Relaxed structures from a DFT study of interstitial H in amorphous InGaZnO4 of low density (5.24 g/cm³)

They can include metastable forms and reference structures, such as a clean host or a free molecule. Learned potentials proposed many of the starting structures, and made any amorphous part.

A periodic cell (Ga24HIn24O96Zn24, charge +1), relaxed in r2SCAN:
169
Lattice="13.1051 0 0 0 13.1051 0 0 0 13.1051" pbc="T T T"
Zn 10.721 4.526 0.126
Ga 9.662 7.624 0.144
O 5.229 4.067 0.259
O 0.353 10.456 0.298
O 1.421 5.264 0.383
O 11.396 8.14 0.387
Ga 4.712 11.247 0.402
O 9.317 5.861 0.516
O 5.616 9.524 0.5
Zn 7.566 10.153 0.536
O 2.988 12.068 0.49
In 2.442 7.123 0.553
Zn 12.378 12.031 0.638
H 2.919 2.722 0.766
O 3.053 1.771 0.877
O 10.796 0.08 0.972
O 6.623 6.667 1.105
O 8.709 8.76 1.238
O 8.148 11.876 1.28
O 6.486 2.049 1.44
O 10.186 3.249 1.619
Ga 0.526 4.321 1.718
O 12.019 5.358 1.747
In 1.409 0.733 1.842
Zn 5.465 8.033 1.793
O 0.251 2.505 1.926
Ga 8.089 5.949 1.894
Zn 11.533 1.837 2.008
Ga 5.598 3.66 2.002
O 1.203 8.178 2.016
In 12.437 7.396 2.094
Zn 1.156 10.208 2.102
In 6.498 13.06 2.059
O 3.749 7.025 2.216
O 5.076 11.51 2.334
Ga 9.537 12.658 2.317
In 8.408 2.654 2.505
O 0.201 12.043 2.503
O 7.221 4.405 2.568
Zn 9.871 9.292 2.618
O 8.215 0.712 3.096
O 4.352 3.773 3.3
O 1.283 5.006 3.291
In 10.764 4.66 3.363
Zn 3.218 5.414 3.43
O 9.171 6.183 3.368
O 2.607 10.262 3.365
O 10.117 11.179 3.376
O 10.873 0.772 3.508
O 11.35 8.444 3.468
O 2.421 0.609 3.599
O 5.574 8.583 3.732
In 3.32 8.392 3.817
In 3.673 12.107 3.835
Zn 5.878 10.43 3.914
O 5.349 0.622 3.954
O 7.33 11.569 4.21
In 12.074 12.284 4.154
O 9.191 3.444 4.313
O 12.055 3.301 4.353
O 8.715 8.866 4.445
Zn 8.087 4.993 4.691
Ga 8.86 10.712 4.716
Ga 0.435 4.291 4.796
In 4.57 2.362 4.884
O 11.736 5.909 4.871
O 3.338 6.683 4.943
Zn 10.571 2.026 5.049
Zn 7.001 7.961 4.95
In 10.313 7.486 5.063
In 7.137 0.359 5.184
Ga 1.684 1.283 5.166
O 1.896 3.11 5.24
O 6.649 6.06 5.394
O 4.474 10.91 5.353
O 0.194 0.373 5.533
O 9.041 0.827 5.944
O 6.612 2.379 5.89
Zn 4.74 5.945 5.986
O 11.516 11.66 5.994
O 3.286 0.982 6.084
O 9.339 5.88 6.204
O 4.249 3.981 6.288
O 8.864 10.975 6.505
O 0.442 4.673 6.649
In 11.245 4.843 6.655
O 10.493 2.958 6.861
Ga 2.398 3.971 6.911
Zn 9.952 12.526 6.911
O 7.379 8.339 6.974
O 10.511 8.536 7.045
Ga 4.844 11.437 7.046
O 6.269 12.616 6.951
In 8.51 2.546 7.122
Ga 12.776 12.564 7.155
Zn 5.685 3.348 7.407
In 7.634 6.212 7.383
Ga 8.865 9.385 7.414
O 2.642 5.555 7.837
Ga 2.779 0.827 7.871
O 5.399 6.527 7.85
O 0.182 10.908 7.919
O 7.351 4.167 8.088
In 12.225 9.212 8.081
O 11.25 0.061 8.203
O 1.061 0.238 8.237
Zn 0.633 5.891 8.247
Zn 5.606 8.381 8.22
O 2.404 2.664 8.317
O 3.781 12.416 8.259
O 5.262 10.205 8.36
Ga 6.296 0.399 8.527
O 5.075 1.812 8.536
O 0.554 7.792 8.464
O 11.52 5.629 8.567
O 7.936 1.195 8.67
Ga 3.98 5.948 8.994
O 8.567 10.046 9.091
O 12.471 2.805 9.232
O 8.545 6.616 9.266
Ga 11.313 1.402 9.4
Zn 1.123 11.708 9.399
Ga 1.135 3.076 9.61
Zn 6.752 10.432 9.703
O 9.879 2.629 9.824
Zn 11.164 4.122 9.846
O 4.859 4.485 9.752
O 3.609 7.564 9.826
In 10.558 6.928 9.891
Zn 6.935 4.58 9.972
O 1.073 4.888 9.988
O 11.258 8.895 10.014
Zn 4.203 11.807 10.047
Ga 4.933 2.705 10.127
O 6.194 12.418 10.055
In 1.652 8.104 10.216
O 6.293 8.502 10.27
Ga 8.333 1.837 10.361
O 0.836 10.05 10.581
Ga 7.619 7.337 10.691
O 2.382 12.358 10.741
In 9.583 10.081 10.849
O 6.805 2.775 10.901
O 11.617 0.817 11.146
O 1.374 2.179 11.193
O 11.07 5.45 11.316
O 6.942 5.811 11.433
O 4.412 1.665 11.47
O 9.137 8.033 11.513
O 8.536 0.475 11.593
O 0.328 7.368 11.644
In 4.636 8.578 11.612
O 4.364 10.675 11.591
O 7.711 10.71 11.683
In 0.125 5.298 11.779
Ga 7.09 12.443 11.759
In 12.402 9.263 11.973
O 10.951 10.992 12.048
In 2.66 0.77 12.134
Ga 12.865 1.822 12.065
In 2.091 10.768 12.176
Zn 10.302 12.909 12.18
O 2.61 8.734 12.316
O 12.326 3.498 12.606
O 4.306 6.756 12.552
Zn 5.77 2.198 12.73
Ga 5.746 5.73 12.844
O 0.523 0.419 13.069
O 5.839 12.737 13.061

A periodic cell (Ga24HIn24O96Zn24, charge -1), relaxed in r2SCAN:
169
Lattice="13.1051 0 0 0 13.1051 0 0 0 13.1051" pbc="T T T"
Zn 5.046 1.744 0.14
Zn 10.662 4.517 0.144
Ga 9.739 7.631 0.147
O 5.725 12.644 0.074
O 5.271 4.012 0.273
O 1.171 5.53 0.337
O 0.31 10.422 0.3
O 11.495 8.094 0.362
O 9.289 5.893 0.527
O 5.995 9.67 0.477
Zn 7.816 10.268 0.5
Ga 4.717 10.995 0.625
In 2.648 7.085 0.693
Zn 12.48 12.071 0.687
O 3.216 1.358 0.759
O 2.905 11.354 0.829
O 10.879 0.098 1
O 6.576 6.655 1.19
O 8.837 8.802 1.234
O 8.254 11.995 1.266
O 6.359 1.944 1.611
O 10.164 3.188 1.606
Ga 0.439 4.333 1.591
O 11.921 5.361 1.746
O 3.842 8.497 1.684
In 1.552 0.796 1.83
H 3.481 5.704 1.802
Zn 5.734 8.273 1.789
O 0.318 2.509 1.904
Ga 8.075 5.947 1.914
Ga 5.575 3.657 2.022
Zn 1.48 10.29 2.003
Zn 11.607 1.869 2.123
In 12.568 7.357 2.075
O 1.315 8.151 2.137
In 6.538 12.951 2.203
Ga 9.635 12.708 2.372
In 8.358 2.605 2.469
O 7.232 4.375 2.539
O 5.099 11.433 2.505
O 0.312 12.175 2.493
Zn 10.012 9.292 2.61
O 8.264 0.696 3.176
O 1.131 4.992 3.236
In 10.719 4.628 3.341
Zn 3.09 5.195 3.316
O 4.402 3.667 3.393
O 9.152 6.166 3.39
O 10.197 11.168 3.372
O 11.424 8.366 3.457
O 2.511 0.665 3.65
O 10.914 0.725 3.553
In 3.289 8.445 3.671
O 2.424 10.34 3.708
O 5.66 8.552 3.801
In 3.642 12.066 3.941
O 5.401 0.521 4.104
Zn 5.892 10.393 4.094
O 7.38 11.547 4.225
In 12.216 12.292 4.168
O 12.009 3.211 4.269
O 9.162 3.405 4.283
O 8.776 8.854 4.419
O 3.433 6.62 4.628
Zn 8.095 4.938 4.712
Ga 8.926 10.69 4.685
Ga 0.32 4.296 4.761
O 11.736 5.821 4.855
Zn 7.076 7.921 4.938
In 4.68 2.306 4.958
In 10.341 7.454 5.021
Zn 10.511 2.021 5.058
Ga 1.745 1.342 5.182
O 1.86 3.177 5.203
In 7.177 0.294 5.306
O 6.697 6.026 5.395
O 4.506 10.898 5.466
O 0.271 0.41 5.583
Zn 4.762 5.931 5.815
O 9.078 0.811 6.02
O 6.633 2.325 6.027
O 11.627 11.66 6.007
O 3.304 1.05 6.167
O 9.357 5.895 6.197
O 4.274 3.989 6.296
O 8.934 10.983 6.471
O 0.355 4.648 6.631
In 11.212 4.858 6.691
Ga 2.4 3.982 6.849
O 10.461 2.975 6.851
O 10.521 8.575 6.936
Zn 10.049 12.503 6.902
O 7.402 8.342 6.952
O 6.275 12.572 7.06
Ga 4.829 11.424 7.153
Ga 12.877 12.6 7.19
In 8.514 2.501 7.253
In 7.669 6.227 7.4
Ga 8.881 9.394 7.391
Zn 5.661 3.396 7.509
O 2.596 5.583 7.733
O 5.378 6.554 7.736
In 12.223 9.309 7.926
O 0.31 10.934 7.882
Ga 2.841 0.899 7.961
O 7.388 4.199 8.081
O 11.319 0.044 8.233
Zn 0.591 5.927 8.153
O 0.538 7.846 8.248
Zn 5.661 8.386 8.173
O 1.122 0.271 8.344
O 2.338 2.732 8.287
O 3.8 12.445 8.361
O 5.213 10.177 8.454
Ga 6.197 0.4 8.616
O 5.012 1.841 8.62
O 11.505 5.669 8.584
O 7.881 1.111 8.733
Ga 3.976 5.935 8.864
O 8.47 10.074 9.032
O 12.394 2.862 9.189
O 8.635 6.643 9.274
Ga 11.307 1.412 9.41
Zn 1.174 11.699 9.438
Ga 1.053 3.171 9.543
O 4.905 4.509 9.643
O 9.809 2.594 9.704
O 3.498 7.52 9.686
Zn 11.014 4.141 9.776
O 11.174 9.097 9.801
Zn 6.702 10.417 9.805
Zn 7.03 4.667 9.969
O 1.027 4.978 9.951
In 10.756 7.03 9.99
In 1.491 8.047 10.098
O 6.304 8.438 10.245
Zn 4.191 11.738 10.158
O 6.102 12.428 10.163
Ga 5.069 2.771 10.252
Ga 8.298 1.819 10.396
O 0.804 10.051 10.552
Ga 7.704 7.356 10.7
In 9.571 10.17 10.73
O 6.879 2.899 10.798
O 2.397 12.273 10.872
O 1.239 2.262 11.122
O 12.825 7.377 11.083
O 11.517 0.916 11.196
O 10.931 5.338 11.324
O 4.378 1.646 11.43
In 4.492 8.385 11.408
O 7.01 5.848 11.475
O 9.231 8.091 11.507
O 4.266 10.437 11.605
O 7.756 10.805 11.629
O 8.476 0.512 11.679
In 0.001 5.374 11.718
In 12.33 9.355 11.924
Ga 7.01 12.485 11.864
In 2.514 0.88 11.989
O 10.896 11.023 12.019
Ga 12.798 1.875 12.119
O 2.331 8.395 12.099
In 2.118 10.55 12.188
Zn 10.251 12.928 12.264
O 4.35 6.667 12.484
O 12.369 3.558 12.723
Ga 5.797 5.68 12.881
O 0.54 0.469 13.041

A periodic cell (Ga24HIn24O96Zn24, charge -1), relaxed in HSE06:
169
Lattice="13.1051 0 0 0 13.1051 0 0 0 13.1051" pbc="T T T"
Zn 5.014 1.815 0.147
Zn 10.657 4.511 0.135
Ga 9.707 7.643 0.139
O 5.733 12.637 0.058
O 5.254 4.029 0.305
O 1.186 5.488 0.328
O 11.454 8.12 0.338
O 0.318 10.44 0.271
O 9.291 5.902 0.524
O 5.971 9.669 0.494
Zn 7.796 10.271 0.502
Ga 4.737 11.019 0.613
In 2.632 7.076 0.703
Zn 12.522 12.089 0.715
O 3.209 1.313 0.756
O 2.927 11.277 0.816
O 10.876 0.079 0.992
O 6.577 6.646 1.207
O 8.818 8.804 1.235
O 8.232 11.996 1.274
O 6.352 1.963 1.607
O 10.156 3.206 1.608
Ga 0.465 4.373 1.642
In 1.539 0.851 1.841
O 11.935 5.374 1.75
H 3.454 5.668 1.791
Zn 5.716 8.261 1.787
O 3.821 8.417 1.769
O 0.304 2.548 1.882
Ga 8.083 5.942 1.908
Ga 5.584 3.672 2.048
In 12.512 7.389 2.033
O 1.25 8.143 2.02
Zn 1.549 10.182 1.96
Zn 11.593 1.882 2.097
In 6.535 12.988 2.183
Ga 9.626 12.708 2.359
In 8.367 2.62 2.473
O 7.244 4.375 2.535
O 5.104 11.476 2.5
O 0.327 12.239 2.504
Zn 9.981 9.302 2.621
O 8.264 0.714 3.144
In 10.73 4.645 3.342
O 1.145 4.993 3.283
Zn 3.103 5.223 3.344
O 4.421 3.678 3.422
O 9.161 6.172 3.378
O 11.403 8.361 3.443
O 10.189 11.18 3.363
O 10.907 0.746 3.536
O 2.523 0.675 3.646
O 2.449 10.309 3.701
In 3.406 8.475 3.765
O 5.684 8.601 3.826
In 3.622 12.063 3.909
O 5.418 0.539 4.102
Zn 5.908 10.453 4.086
O 7.411 11.569 4.246
In 12.223 12.344 4.152
O 12.009 3.233 4.266
O 9.169 3.427 4.268
O 8.792 8.87 4.437
Zn 8.121 4.971 4.71
O 3.467 6.638 4.662
Ga 8.951 10.707 4.698
Ga 0.311 4.304 4.793
O 11.717 5.83 4.865
Zn 10.503 2.047 5.047
In 4.701 2.303 4.965
In 10.355 7.469 5.026
Zn 7.093 7.932 4.953
Ga 1.758 1.344 5.181
O 1.838 3.176 5.241
In 7.176 0.303 5.3
O 6.71 6.038 5.405
O 4.495 10.934 5.449
O 0.299 0.4 5.58
Zn 4.781 5.911 5.845
O 9.066 0.825 6.007
O 6.638 2.322 6.029
O 11.613 11.704 5.963
O 3.309 1.069 6.169
O 9.358 5.923 6.197
O 4.286 3.97 6.305
O 8.952 10.979 6.483
O 0.315 4.655 6.646
In 11.197 4.874 6.698
O 10.43 3.007 6.843
Ga 2.427 3.946 6.866
O 10.536 8.584 6.932
Zn 10.042 12.523 6.893
O 7.419 8.334 6.964
Ga 4.832 11.436 7.14
O 6.278 12.581 7.053
In 8.505 2.5 7.244
Ga 12.858 12.583 7.172
In 7.678 6.222 7.401
Ga 8.894 9.392 7.392
Zn 5.674 3.382 7.521
O 2.6 5.542 7.743
O 5.376 6.55 7.748
Ga 2.812 0.87 7.945
O 0.246 10.914 7.883
In 12.227 9.259 7.959
O 7.399 4.201 8.075
O 11.317 0.055 8.217
Zn 0.597 5.91 8.158
Zn 5.684 8.386 8.166
O 1.112 0.229 8.324
O 2.332 2.7 8.296
O 0.554 7.828 8.271
O 3.794 12.443 8.345
O 5.222 10.179 8.421
Ga 6.223 0.398 8.611
O 5.048 1.835 8.633
O 11.475 5.668 8.59
O 7.899 1.118 8.729
Ga 3.978 5.922 8.867
O 8.471 10.06 9.033
O 12.4 2.844 9.191
O 8.608 6.623 9.285
Ga 11.313 1.399 9.412
Zn 1.143 11.68 9.434
Ga 1.053 3.161 9.549
O 4.909 4.498 9.642
O 9.829 2.579 9.739
O 3.476 7.484 9.704
Zn 11.033 4.128 9.787
O 11.16 9.045 9.807
Zn 6.696 10.41 9.799
Zn 7.031 4.658 9.975
O 1.009 4.961 9.96
In 10.731 7.005 10.004
In 1.486 8.027 10.124
Zn 4.187 11.742 10.142
O 6.285 8.43 10.239
O 6.109 12.426 10.151
Ga 5.081 2.762 10.252
Ga 8.31 1.811 10.399
O 0.806 10.03 10.545
Ga 7.675 7.346 10.698
In 9.556 10.134 10.726
O 6.892 2.889 10.799
O 2.391 12.27 10.872
O 1.245 2.242 11.114
O 12.846 7.37 11.12
O 11.544 0.872 11.178
O 10.932 5.351 11.32
O 4.354 1.681 11.441
In 4.472 8.376 11.391
O 6.982 5.848 11.482
O 9.193 8.082 11.503
O 4.268 10.423 11.564
O 7.752 10.795 11.627
O 8.481 0.494 11.665
In 0 5.36 11.728
In 12.333 9.359 11.924
Ga 7.016 12.476 11.851
In 2.509 0.872 11.988
O 10.886 10.996 11.972
Ga 12.797 1.866 12.097
O 2.347 8.398 12.102
In 2.127 10.54 12.165
Zn 10.269 12.901 12.248
O 4.353 6.696 12.514
O 12.319 3.539 12.649
Ga 5.784 5.688 12.897
O 0.549 0.496 13.052

A periodic cell (Ga24HIn24O96Zn24, charge +1), relaxed in r2SCAN:
169
Lattice="13.1051 0 0 0 13.1051 0 0 0 13.1051" pbc="T T T"
O 0.486 0.61 0.046
Zn 5.028 1.84 0.143
Zn 10.716 4.535 0.129
Ga 9.68 7.666 0.139
O 5.698 12.672 0.072
O 0.267 10.508 0.188
O 5.171 4.059 0.321
O 1.352 5.473 0.283
O 11.404 8.228 0.318
Zn 7.534 10.124 0.539
O 9.364 5.908 0.552
In 2.552 7.165 0.611
O 5.616 9.492 0.585
Ga 4.663 11.121 0.586
O 3.195 1.366 0.726
Zn 12.375 12.077 0.668
O 2.811 11.453 0.882
O 10.772 13.097 0.938
H 0.724 2.355 0.996
O 6.615 6.628 1.155
O 8.7 8.756 1.249
O 8.087 11.859 1.271
O 6.36 1.988 1.598
O 10.291 3.268 1.643
In 1.837 0.175 1.695
Ga 0.599 4.594 1.713
O 12.045 5.491 1.749
O 0.523 2.709 1.874
Ga 8.116 5.975 1.907
Zn 5.492 8.007 1.852
O 1.247 8.268 1.921
Ga 5.648 3.702 2.036
In 12.465 7.551 2.005
Zn 1.35 10.235 2.054
Ga 9.539 12.628 2.241
In 6.503 13.014 2.202
O 3.766 7.068 2.315
Zn 11.785 2.107 2.383
In 8.475 2.626 2.454
O 7.319 4.375 2.521
O 5.059 11.487 2.488
O 0.276 11.963 2.478
Zn 9.86 9.305 2.621
O 8.308 0.704 3.071
In 10.761 4.753 3.329
O 1.343 5.161 3.304
O 4.458 3.828 3.395
O 9.167 6.23 3.401
O 10.144 11.204 3.35
O 10.991 0.804 3.527
Zn 3.303 5.428 3.5
O 11.356 8.458 3.452
O 2.47 0.54 3.602
O 2.583 10.245 3.604
O 5.622 8.573 3.791
In 3.395 8.418 3.976
Zn 5.932 10.412 4.004
O 5.387 0.57 4.097
O 12.159 3.313 4.09
In 3.705 12.068 4.076
In 12.151 12.284 4.127
O 7.359 11.606 4.222
O 9.249 3.457 4.266
O 8.736 8.903 4.433
Zn 8.13 4.958 4.717
Ga 8.905 10.746 4.701
Ga 0.429 4.382 4.753
In 4.674 2.372 4.93
O 11.776 5.879 4.871
Zn 10.522 2.022 5.03
O 3.397 6.673 5.027
In 10.34 7.507 5.048
Zn 7.062 7.937 4.96
Ga 1.724 1.334 5.101
O 1.904 3.167 5.179
In 7.152 0.325 5.326
O 6.715 6.04 5.41
O 0.256 0.393 5.514
O 4.541 10.814 5.499
O 9.07 0.836 5.98
O 6.656 2.357 5.977
Zn 4.825 5.92 6.011
O 11.566 11.664 5.962
O 3.292 1 6.086
O 9.386 5.913 6.197
O 4.299 3.97 6.322
O 8.875 11.014 6.487
O 0.423 4.673 6.617
In 11.25 4.886 6.688
O 10.526 2.981 6.779
Ga 2.432 3.986 6.854
Zn 10.011 12.518 6.892
O 7.389 8.349 6.969
O 10.498 8.604 6.962
O 6.239 12.576 7.055
Ga 12.841 12.585 7.123
In 8.572 2.519 7.246
Ga 4.82 11.401 7.187
In 7.702 6.232 7.41
Ga 8.854 9.424 7.402
Zn 5.719 3.355 7.489
O 2.652 5.556 7.803
O 0.28 10.926 7.824
Ga 2.79 0.866 7.877
O 5.442 6.53 7.86
In 12.221 9.292 7.961
O 7.423 4.188 8.069
O 11.304 0.047 8.176
Zn 0.652 5.95 8.155
Zn 5.661 8.382 8.221
O 1.077 0.268 8.275
O 2.35 2.697 8.251
O 0.557 7.852 8.273
O 3.744 12.432 8.351
O 5.185 10.165 8.489
Ga 6.242 0.404 8.609
O 5.068 1.843 8.611
O 11.516 5.676 8.582
O 7.932 1.09 8.697
Ga 4 5.928 8.966
O 8.442 10.096 9.049
O 12.385 2.87 9.134
Ga 11.303 1.416 9.333
O 8.613 6.619 9.3
Zn 1.172 11.711 9.362
Ga 1.045 3.172 9.468
O 9.813 2.605 9.656
O 4.926 4.515 9.735
Zn 11.033 4.144 9.776
O 3.539 7.52 9.794
O 11.164 9.05 9.844
Zn 6.669 10.445 9.799
O 1.04 4.962 9.926
Zn 7.053 4.652 9.962
In 10.712 7.008 9.98
In 1.547 8.074 10.106
Ga 5.111 2.762 10.238
Zn 4.17 11.881 10.197
O 6.108 12.447 10.162
O 6.288 8.467 10.294
Ga 8.32 1.8 10.37
O 0.837 10.068 10.481
Ga 7.657 7.338 10.707
O 6.918 2.883 10.798
In 9.488 10.133 10.771
O 2.334 12.371 10.86
O 11.502 0.879 11.115
O 1.178 2.282 11.065
O 12.968 7.385 11.184
O 10.97 5.363 11.312
O 4.402 1.66 11.426
O 6.978 5.83 11.478
O 9.174 8.079 11.505
In 4.539 8.518 11.504
O 8.468 0.477 11.646
In 0.048 5.346 11.701
O 4.249 10.61 11.689
O 7.628 10.73 11.698
In 12.314 9.384 11.836
In 2.502 1.012 11.928
O 10.867 11.027 11.933
Ga 7.004 12.469 11.884
Ga 12.726 1.873 12.022
In 2.055 10.671 12.149
O 2.425 8.565 12.153
Zn 10.238 12.897 12.18
O 4.362 6.794 12.612
O 12.365 3.549 12.668
Ga 5.765 5.684 12.867

A periodic cell (Ga24HIn24O96Zn24, charge +1), relaxed in HSE06:
169
Lattice="13.1051 0 0 0 13.1051 0 0 0 13.1051" pbc="T T T"
O 0.476 0.63 0.076
Zn 4.994 1.884 0.15
Zn 10.726 4.538 0.124
Ga 9.665 7.663 0.126
O 5.699 12.668 0.058
O 0.269 10.514 0.163
O 1.373 5.476 0.294
O 11.378 8.236 0.304
O 5.146 4.069 0.356
O 9.361 5.906 0.534
Zn 7.511 10.1 0.518
In 2.534 7.188 0.608
O 5.594 9.495 0.583
Ga 4.662 11.133 0.573
O 3.171 1.357 0.71
Zn 12.389 12.078 0.676
O 2.81 11.452 0.88
O 10.742 13.019 0.913
H 0.752 2.387 1.009
O 6.6 6.603 1.186
O 8.69 8.746 1.235
O 8.029 11.83 1.265
O 6.335 1.984 1.595
In 1.842 0.157 1.683
O 10.313 3.295 1.654
Ga 0.621 4.635 1.738
O 12.064 5.518 1.765
Zn 5.481 8.003 1.85
O 0.535 2.759 1.871
Ga 8.121 5.952 1.889
O 1.212 8.275 1.891
In 12.438 7.579 1.983
Ga 5.663 3.693 2.054
Zn 1.358 10.231 2.059
Ga 9.494 12.575 2.183
In 6.489 13.037 2.184
O 3.739 7.105 2.319
Zn 11.818 2.166 2.418
In 8.519 2.625 2.459
O 7.348 4.344 2.492
O 5.054 11.516 2.482
O 0.283 11.959 2.48
Zn 9.828 9.292 2.631
O 8.324 0.702 2.999
In 10.774 4.786 3.334
O 1.361 5.167 3.334
O 10.123 11.205 3.331
O 4.485 3.841 3.419
O 9.166 6.231 3.379
O 11.335 8.446 3.442
O 11.028 0.849 3.53
Zn 3.318 5.453 3.502
O 2.47 0.528 3.587
O 2.599 10.237 3.612
O 5.63 8.6 3.79
In 3.422 8.432 3.99
Zn 5.932 10.445 3.988
O 5.394 0.583 4.099
O 12.165 3.363 4.1
In 3.701 12.069 4.063
In 12.151 12.322 4.104
O 7.372 11.622 4.234
O 9.263 3.476 4.256
O 8.743 8.914 4.45
Zn 8.152 4.988 4.707
Ga 8.917 10.762 4.704
Ga 0.451 4.385 4.771
In 4.689 2.376 4.935
O 11.748 5.906 4.892
Zn 10.509 2.033 5.031
O 3.42 6.7 5.031
Zn 7.061 7.942 4.959
Ga 1.734 1.323 5.09
In 10.346 7.524 5.061
O 1.891 3.153 5.203
In 7.129 0.318 5.336
O 6.711 6.044 5.404
O 0.285 0.361 5.505
O 4.547 10.855 5.494
O 11.54 11.703 5.916
O 9.042 0.844 5.962
O 6.647 2.347 5.981
Zn 4.821 5.91 6.021
O 3.294 1.004 6.079
O 9.371 5.936 6.196
O 4.298 3.956 6.325
O 8.884 11.009 6.49
O 0.411 4.682 6.621
In 11.234 4.889 6.678
O 10.489 3.002 6.775
Ga 2.443 3.955 6.87
Zn 9.998 12.537 6.883
O 7.396 8.34 6.973
O 10.505 8.602 6.971
O 6.253 12.581 7.071
Ga 12.814 12.558 7.104
In 8.549 2.519 7.225
Ga 4.827 11.417 7.188
In 7.681 6.223 7.391
Ga 8.856 9.42 7.389
Zn 5.716 3.351 7.502
O 2.665 5.519 7.819
O 0.195 10.898 7.836
Ga 2.758 0.834 7.854
O 5.436 6.536 7.859
O 7.428 4.188 8.05
In 12.223 9.224 8.008
O 11.295 0.057 8.163
O 1.066 0.214 8.249
Zn 0.673 5.937 8.156
Zn 5.668 8.387 8.223
O 2.336 2.661 8.252
O 0.584 7.833 8.31
O 3.749 12.441 8.345
O 5.198 10.174 8.473
Ga 6.271 0.412 8.618
O 5.108 1.847 8.632
O 11.464 5.669 8.567
O 7.955 1.11 8.699
Ga 4.01 5.924 8.974
O 8.455 10.059 9.048
O 12.396 2.844 9.118
Ga 11.309 1.402 9.343
O 8.527 6.572 9.318
Zn 1.135 11.687 9.36
Ga 1.044 3.156 9.474
O 9.846 2.595 9.714
O 4.942 4.51 9.723
Zn 11.078 4.129 9.784
O 3.548 7.5 9.822
Zn 6.681 10.453 9.789
O 1.014 4.939 9.926
In 10.59 6.953 9.944
O 11.165 8.943 9.871
Zn 7.072 4.656 9.963
In 1.58 8.075 10.131
Ga 5.138 2.766 10.245
Zn 4.171 11.897 10.195
O 6.121 12.448 10.159
O 6.265 8.481 10.305
Ga 8.339 1.801 10.381
O 0.853 10.054 10.479
Ga 7.598 7.333 10.728
O 6.942 2.89 10.802
In 9.49 10.085 10.764
O 2.327 12.375 10.862
O 11.537 0.855 11.114
O 1.178 2.266 11.066
O 11 5.395 11.296
O 0.003 7.401 11.303
O 4.387 1.697 11.431
O 6.938 5.828 11.499
O 9.128 8.056 11.498
In 4.541 8.535 11.529
O 8.474 0.462 11.637
In 0.068 5.36 11.709
O 4.253 10.627 11.686
O 7.644 10.725 11.685
In 12.332 9.358 11.836
In 2.506 1.013 11.916
O 10.886 10.996 11.853
Ga 7.013 12.458 11.884
Ga 12.732 1.872 12.031
In 2.057 10.683 12.145
Zn 10.257 12.864 12.141
O 2.472 8.606 12.176
O 12.356 3.56 12.625
O 4.36 6.819 12.642
Ga 5.737 5.684 12.891
